Relaxed surfaces of AlV3O9 (C2/c)

Miller indices refer to the conventional cell with roughly a = 14.2 Å, b = 7.0 Å, c = 10.1 Å, beta = 125.9°. A slab's termination, or an adsorbate's site, needn't be the most stable one. Unless it was free, the lattice is the bulk crystal's, which may come from another functional.

A (100) slab (4 Al, 36 O and 12 V atoms), relaxed in r2SCAN+U with the first 22 atoms held:
52
Lattice="6.8558 0 0 0 9.8375 0 0 0 25.7742" pbc="T T F"
O 4.568 1.315 9.656
O 2.288 6.233 9.656
O 2.577 3.176 9.99
O 4.279 8.095 9.99
V 6.149 0.782 10.234
V 0.707 5.701 10.234
O 0.243 2.05 10.732
O 6.613 6.968 10.732
O 0.888 4.589 11.452
O 5.968 9.508 11.452
Al 1.714 2.893 11.636
Al 5.142 7.812 11.636
O 2.54 1.197 11.82
O 4.316 6.116 11.82
O 3.185 3.737 12.541
O 3.671 8.656 12.541
V 2.721 0.086 13.038
V 4.134 5.004 13.038
O 0.851 2.611 13.282
O 6.005 7.529 13.282
O 5.715 4.472 13.617
O 1.14 9.391 13.617
O 5.993 5.008 6.124
O 0.65 0.025 6.306
O 6.792 7.441 7.314
Al 0.665 1.406 7.418
O 6.538 2.771 7.373
V 5.774 4.363 7.533
V 0.877 8.676 7.529
O 2.564 8.204 7.735
O 2.351 1.576 7.806
O 4.122 3.591 7.827
O 4.538 6.091 8.111
O 0.199 0.152 8.773
V 3.429 2.407 8.815
V 3.521 7.146 8.833
O 6.842 4.94 8.859
V 0.095 3.561 14.439
O 3.412 5.769 14.411
O 3.628 0.717 14.499
V 0 8.301 14.457
O 1.11 4.619 15.16
O 0.697 7.118 15.443
O 5.99 2.501 15.533
O 5.779 9.132 15.468
V 4.303 2.032 15.742
V 2.347 6.347 15.74
O 3.111 7.939 15.894
Al 4.093 9.304 15.852
O 3.361 3.269 15.954
O 4.075 0.847 16.966
O 2.567 5.705 17.15

A (100) slab with H2O added as an adsorbate (4 Al, 2 H, 37 O and 12 V atoms), relaxed in r2SCAN+U with the first 15 atoms held:
55
Lattice="6.8558 0 0 0 9.8375 0 0 0 25.7742" pbc="T T F"
O 5.993 5.008 6.124
O 0.65 0.025 6.306
O 6.792 7.441 7.314
Al 0.665 1.406 7.418
O 6.538 2.771 7.373
V 5.774 4.363 7.533
V 0.877 8.676 7.529
O 2.564 8.204 7.735
O 2.351 1.576 7.806
O 4.122 3.591 7.827
O 4.538 6.091 8.111
O 0.199 0.152 8.773
V 3.429 2.407 8.815
V 3.521 7.146 8.833
O 6.842 4.94 8.859
O 4.649 1.369 9.58
O 2.292 6.257 9.719
O 2.556 3.11 10.023
O 4.341 8.068 9.96
V 6.19 0.817 10.225
V 0.711 5.688 10.241
O 0.222 2.079 10.806
O 6.649 6.979 10.756
O 6.022 9.506 11.394
O 0.92 4.586 11.479
Al 5.174 7.799 11.593
Al 1.725 2.908 11.712
O 2.45 1.146 11.874
O 4.391 6.112 11.88
O 3.308 3.656 12.438
O 3.724 8.684 12.497
V 4.158 4.942 13.042
V 2.825 0.099 13.101
O 6.062 7.641 13.266
O 0.96 2.735 13.4
O 5.685 4.451 13.75
O 1.304 9.348 13.875
O 3.781 0.981 14.28
O 3.224 5.625 14.358
V 0.055 8.307 14.502
V 0.081 3.516 14.59
O 1.017 4.53 15.464
O 0.701 7.042 15.49
O 6.05 2.325 15.596
O 3.143 7.926 15.639
O 5.839 9.071 15.589
V 2.369 6.364 15.695
V 4.356 1.799 15.773
O 3.474 3.072 16.057
Al 4.36 8.833 16.474
O 4.037 0.606 17.021
O 2.84 5.891 17.177
H 3.948 6.805 17.688
O 4.6 7.595 17.83
H 5.462 7.263 18.101

A (100) slab with H2O added as an adsorbate (4 Al, 2 H, 37 O and 12 V atoms), relaxed in r2SCAN+U with the first 15 atoms held:
55
Lattice="6.8558 0 0 0 9.8375 0 0 0 25.7742" pbc="T T F"
O 5.993 5.008 6.124
O 0.65 0.025 6.306
O 6.792 7.441 7.314
Al 0.665 1.406 7.418
O 6.538 2.771 7.373
V 5.774 4.363 7.533
V 0.877 8.676 7.529
O 2.564 8.204 7.735
O 2.351 1.576 7.806
O 4.122 3.591 7.827
O 4.538 6.091 8.111
O 0.199 0.152 8.773
V 3.429 2.407 8.815
V 3.521 7.146 8.833
O 6.842 4.94 8.859
O 4.646 1.359 9.565
O 2.299 6.252 9.732
O 4.362 8.071 9.939
O 2.599 3.133 10.049
V 6.187 0.808 10.216
V 0.707 5.695 10.236
O 0.248 2.071 10.738
O 6.67 7.004 10.751
O 6.042 9.509 11.404
O 0.855 4.582 11.47
Al 5.195 7.799 11.581
Al 1.696 2.923 11.708
O 4.414 6.082 11.818
O 2.548 1.254 11.898
O 3.75 8.666 12.441
O 3.097 3.831 12.62
V 2.831 0.078 13.04
V 4.068 5.084 13.097
O 0.727 2.615 13.285
O 6.021 7.57 13.304
O 1.278 9.25 13.657
O 5.526 4.475 13.842
O 3.287 6.108 14.336
O 3.609 0.737 14.421
V 0.024 3.518 14.5
V 0.072 8.317 14.455
O 1.126 4.475 15.134
O 5.943 9.287 15.441
O 0.866 7.162 15.52
V 2.581 6.752 15.782
Al 4.277 9.7 15.78
O 6.167 2.517 15.881
O 3.366 8.244 16.094
O 2.838 5.772 17.057
O 4.306 0.979 17.154
H 3.584 4.611 17.23
V 5.187 2.421 17.273
O 4.2 3.766 17.387
O 6.206 2.325 18.705
H 6.514 3.133 19.131

A (100) slab (4 Al, 36 O and 12 V atoms), relaxed in r2SCAN+U with the first 15 atoms held:
52
Lattice="6.8558 0 0 0 9.8375 0 0 0 25.7742" pbc="T T F"
O 5.993 5.008 6.124
O 0.65 0.025 6.306
O 6.792 7.441 7.314
Al 0.665 1.406 7.418
O 6.538 2.771 7.373
V 5.774 4.363 7.533
V 0.877 8.676 7.529
O 2.564 8.204 7.735
O 2.351 1.576 7.806
O 4.122 3.591 7.827
O 4.538 6.091 8.111
O 0.199 0.152 8.773
V 3.429 2.407 8.815
V 3.521 7.146 8.833
O 6.842 4.94 8.859
O 4.656 1.374 9.575
O 2.299 6.253 9.728
O 4.36 8.076 9.936
O 2.579 3.135 10.029
V 6.189 0.802 10.23
V 0.71 5.694 10.239
O 0.247 2.049 10.797
O 6.685 7.007 10.773
O 6.013 9.493 11.406
O 0.876 4.58 11.468
Al 5.172 7.77 11.569
Al 1.736 2.928 11.706
O 4.446 6.058 11.8
O 2.553 1.225 11.861
O 3.73 8.65 12.452
O 3.181 3.779 12.552
V 2.768 0.045 13.007
V 4.159 5.01 13.07
O 5.917 7.535 13.338
O 0.905 2.677 13.355
O 1.173 9.187 13.514
O 5.622 4.329 13.777
O 3.434 5.916 14.366
V 0 8.338 14.409
O 3.385 0.682 14.476
V 0.186 3.613 14.53
O 1.181 4.799 15.043
O 5.821 9.486 15.367
O 0.713 7.276 15.504
V 2.426 6.499 15.716
Al 4.007 9.567 15.801
O 6.551 2.527 15.878
O 3.228 8.054 15.949
V 6.153 1.011 16.66
O 4.517 0.769 17.149
O 2.676 5.733 17.058
O 0.371 0.562 17.723

A (100) slab with NH3 added as an adsorbate (4 Al, 3 H, 1 N, 36 O and 12 V atoms), relaxed in r2SCAN+U with the first 15 atoms held:
56
Lattice="6.8558 0 0 0 9.8375 0 0 0 25.7742" pbc="T T F"
O 5.993 5.008 6.124
O 0.65 0.025 6.306
O 6.792 7.441 7.314
Al 0.665 1.406 7.418
O 6.538 2.771 7.373
V 5.774 4.363 7.533
V 0.877 8.676 7.529
O 2.564 8.204 7.735
O 2.351 1.576 7.806
O 4.122 3.591 7.827
O 4.538 6.091 8.111
O 0.199 0.152 8.773
V 3.429 2.407 8.815
V 3.521 7.146 8.833
O 6.842 4.94 8.859
O 4.649 1.368 9.583
O 2.294 6.25 9.713
O 2.555 3.113 10.022
O 4.321 8.07 9.976
V 6.194 0.82 10.224
V 0.709 5.691 10.234
O 6.634 6.982 10.714
O 0.228 2.082 10.805
O 6.048 9.504 11.389
O 0.898 4.595 11.481
Al 5.188 7.806 11.596
Al 1.713 2.923 11.711
O 2.477 1.173 11.883
O 4.351 6.157 11.912
O 3.262 3.701 12.451
O 3.816 8.749 12.563
V 2.862 0.147 13.123
V 4.113 4.98 13.067
O 6.167 7.56 13.208
O 0.931 2.74 13.402
O 5.653 4.447 13.731
O 1.35 9.335 13.84
O 3.713 1.084 14.345
O 3.232 5.633 14.419
V 0.079 8.313 14.45
V 0.057 3.552 14.573
O 5.77 9.169 15.343
O 0.981 4.622 15.409
O 6.043 2.394 15.627
O 0.646 7.142 15.603
O 3.138 7.905 15.726
V 4.365 1.821 15.846
V 2.312 6.35 15.756
O 3.472 3.057 16.246
Al 4.422 8.827 16.4
O 4.14 0.57 17.062
O 2.717 5.817 17.202
H 5.93 7.054 17.236
N 5.137 7.524 17.683
H 4.424 6.808 17.865
H 5.468 7.89 18.57

A (100) slab with NH3 added as an adsorbate (4 Al, 3 H, 1 N, 36 O and 12 V atoms), relaxed in r2SCAN+U with the first 15 atoms held:
56
Lattice="6.8558 0 0 0 9.8375 0 0 0 25.7742" pbc="T T F"
O 5.993 5.008 6.124
O 0.65 0.025 6.306
O 6.792 7.441 7.314
Al 0.665 1.406 7.418
O 6.538 2.771 7.373
V 5.774 4.363 7.533
V 0.877 8.676 7.529
O 2.564 8.204 7.735
O 2.351 1.576 7.806
O 4.122 3.591 7.827
O 4.538 6.091 8.111
O 0.199 0.152 8.773
V 3.429 2.407 8.815
V 3.521 7.146 8.833
O 6.842 4.94 8.859
O 4.646 1.366 9.573
O 2.289 6.256 9.717
O 2.565 3.12 10.024
O 4.338 8.057 9.971
V 6.186 0.814 10.22
V 0.705 5.694 10.242
O 0.233 2.074 10.779
O 6.649 6.985 10.769
O 6.008 9.516 11.398
O 0.897 4.583 11.473
Al 5.177 7.8 11.613
Al 1.724 2.913 11.691
O 2.485 1.144 11.858
O 4.392 6.132 11.921
O 3.241 3.7 12.474
O 3.699 8.672 12.507
V 2.825 0.104 13.096
V 4.121 4.968 13.085
O 0.94 2.663 13.345
O 6.071 7.704 13.291
O 5.656 4.384 13.72
O 1.328 9.4 13.915
O 3.85 0.986 14.258
O 3.304 5.655 14.447
V 0.083 3.488 14.516
V 0.053 8.362 14.545
O 1.035 4.497 15.337
O 0.741 7.102 15.474
O 6.114 2.271 15.596
O 5.821 9.154 15.623
V 4.489 1.68 15.729
V 2.4 6.38 15.813
O 3.27 7.872 15.957
O 3.574 2.896 16.113
Al 4.631 8.559 16.806
O 4.168 0.482 17.159
O 2.598 5.674 17.21
H 3.542 0.735 17.842
N 5.11 7.703 18.273
H 4.698 6.813 18.51
H 5.988 7.804 18.756

A (100) slab with NH3 added as an adsorbate (4 Al, 3 H, 1 N, 36 O and 12 V atoms), relaxed in r2SCAN+U with the first 15 atoms held:
56
Lattice="6.8558 0 0 0 9.8375 0 0 0 25.7742" pbc="T T F"
O 5.993 5.008 6.124
O 0.65 0.025 6.306
O 6.792 7.441 7.314
Al 0.665 1.406 7.418
O 6.538 2.771 7.373
V 5.774 4.363 7.533
V 0.877 8.676 7.529
O 2.564 8.204 7.735
O 2.351 1.576 7.806
O 4.122 3.591 7.827
O 4.538 6.091 8.111
O 0.199 0.152 8.773
V 3.429 2.407 8.815
V 3.521 7.146 8.833
O 6.842 4.94 8.859
O 4.649 1.369 9.583
O 2.294 6.249 9.712
O 2.558 3.114 10.023
O 4.316 8.068 9.982
V 6.196 0.821 10.223
V 0.708 5.692 10.233
O 6.626 6.981 10.706
O 0.231 2.083 10.802
O 6.054 9.504 11.387
O 0.893 4.595 11.479
Al 5.19 7.809 11.599
Al 1.713 2.925 11.711
O 2.482 1.178 11.886
O 4.343 6.172 11.939
O 3.251 3.713 12.457
O 3.837 8.767 12.577
V 2.872 0.16 13.132
V 4.11 4.982 13.083
O 6.2 7.556 13.197
O 0.931 2.734 13.4
O 5.653 4.433 13.722
O 1.369 9.336 13.855
O 3.705 1.107 14.356
V 0.087 8.315 14.446
O 3.253 5.619 14.458
V 0.057 3.545 14.571
O 5.755 9.164 15.315
O 0.981 4.62 15.404
O 6.049 2.386 15.629
O 0.64 7.148 15.613
V 2.3 6.339 15.776
O 3.137 7.891 15.755
V 4.372 1.821 15.861
O 3.489 3.057 16.28
Al 4.43 8.818 16.401
O 4.155 0.559 17.069
O 2.673 5.809 17.23
H 6.019 7.117 17.242
N 5.181 7.525 17.669
H 4.502 6.768 17.8
H 5.448 7.876 18.583

A (100) slab (4 Al, 36 O and 12 V atoms), relaxed in r2SCAN+U with the first 15 atoms held:
52
Lattice="6.8558 0 0 0 9.8375 0 0 0 25.7742" pbc="T T F"
O 5.993 5.008 6.124
O 0.65 0.025 6.306
O 6.792 7.441 7.314
Al 0.665 1.406 7.418
O 6.538 2.771 7.373
V 5.774 4.363 7.533
V 0.877 8.676 7.529
O 2.564 8.204 7.735
O 2.351 1.576 7.806
O 4.122 3.591 7.827
O 4.538 6.091 8.111
O 0.199 0.152 8.773
V 3.429 2.407 8.815
V 3.521 7.146 8.833
O 6.842 4.94 8.859
O 4.667 1.384 9.569
O 2.281 6.263 9.708
O 4.326 8.086 9.958
O 2.592 3.105 10.054
V 6.196 0.81 10.227
V 0.704 5.691 10.238
O 0.279 2.039 10.797
O 6.63 6.974 10.752
O 6.005 9.503 11.397
O 0.907 4.581 11.467
Al 5.161 7.791 11.586
Al 1.737 2.928 11.732
O 4.297 6.158 11.849
O 2.597 1.223 11.976
O 3.71 8.684 12.536
O 3.21 3.738 12.565
V 2.805 0.079 13.142
V 4.124 5.034 13.071
O 6.018 7.608 13.255
O 0.882 2.644 13.354
O 5.717 4.499 13.566
O 1.271 9.328 13.778
V 0.066 3.59 14.469
O 3.425 5.751 14.481
V 0.024 8.282 14.484
O 3.716 0.69 14.606
O 1.083 4.612 15.212
O 0.71 7.064 15.442
O 5.952 2.556 15.577
O 5.837 9.091 15.551
V 2.365 6.356 15.803
V 4.298 2.019 15.853
O 3.148 7.929 15.99
Al 4.16 9.28 15.96
O 3.294 3.207 16.058
O 4.134 0.818 17.077
O 2.54 5.688 17.207
